Relaxed crystal structures

VP2 (C2/m), relaxed in r2SCAN:
{"group": "C2/m", "cell": {"a": 8.409, "b": 3.111, "c": 7.157, "beta": 119.19}, "sites": [["V", "4i", 0.1563, 0, 0.1983], ["P", "4i", 0.3992, 0, 0.0967], ["P", "4i", 0.1428, 0, 0.5302]]}

ScP2 (Pnma), relaxed in r2SCAN:
{"group": "Pnma", "cell": {"a": 6.302, "b": 3.407, "c": 9.162}, "sites": [["Sc", "4c", 0.2099, 0.25, 0.3482], ["P", "4c", 0.1379, 0.25, 0.6493], ["P", "4c", 0.1215, 0.25, 0.0489]]}

Ti8P15 (Pm), relaxed in r2SCAN:
{"group": "Pm", "cell": {"a": 6.082, "b": 6.668, "c": 8.26, "beta": 89.41}, "sites": [["Ti", "1a", 0.2369, 0, 0.3352], ["Ti", "1b", 0.23, 0.5, 0.3334], ["Ti", "1a", 0.7261, 0, 0.1639], ["Ti", "1b", 0.7217, 0.5, 0.166], ["Ti", "2c", 0.7617, 0.2492, 0.6694], ["Ti", "2c", 0.261, 0.2578, 0.8349], ["P", "1a", 0.0894, 0, 0.6478], ["P", "1b", 0.0908, 0.5, 0.6387], ["P", "1a", 0.5747, 0, 0.8665], ["P", "1b", 0.595, 0.5, 0.866], ["P", "2c", 0.9066, 0.2454, 0.3567], ["P", "2c", 0.3985, 0.2452, 0.1337], ["P", "1b", 0.1086, 0.5, 0.0446], ["P", "1a", 0.6218, 0, 0.4595], ["P", "1b", 0.6188, 0.5, 0.4604], ["P", "2c", 0.8875, 0.2396, 0.9647], ["P", "2c", 0.3747, 0.2501, 0.5423]]}

Ti4P7 (Pm), relaxed in r2SCAN:
{"group": "Pm", "cell": {"a": 6.03, "b": 3.325, "c": 8.242, "beta": 89.09}, "sites": [["Ti", "1a", 0.234, 0, 0.334], ["Ti", "1a", 0.7141, 0, 0.158], ["Ti", "1b", 0.7646, 0.5, 0.665], ["Ti", "1b", 0.2606, 0.5, 0.8364], ["P", "1a", 0.0927, 0, 0.6473], ["P", "1a", 0.5925, 0, 0.8615], ["P", "1b", 0.9071, 0.5, 0.3442], ["P", "1b", 0.3932, 0.5, 0.1329], ["P", "1a", 0.6213, 0, 0.4564], ["P", "1b", 0.8959, 0.5, 0.9665], ["P", "1b", 0.3749, 0.5, 0.5425]]}
